Relaxed crystal structures

Ti2Ag (I4/mmm), relaxed in PBEsol:
{"group": "I4/mmm", "cell": {"a": 2.899, "c": 11.854}, "sites": [["Ti", "4e", 0, 0, 0.3285], ["Ag", "2a", 0, 0, 0]]}
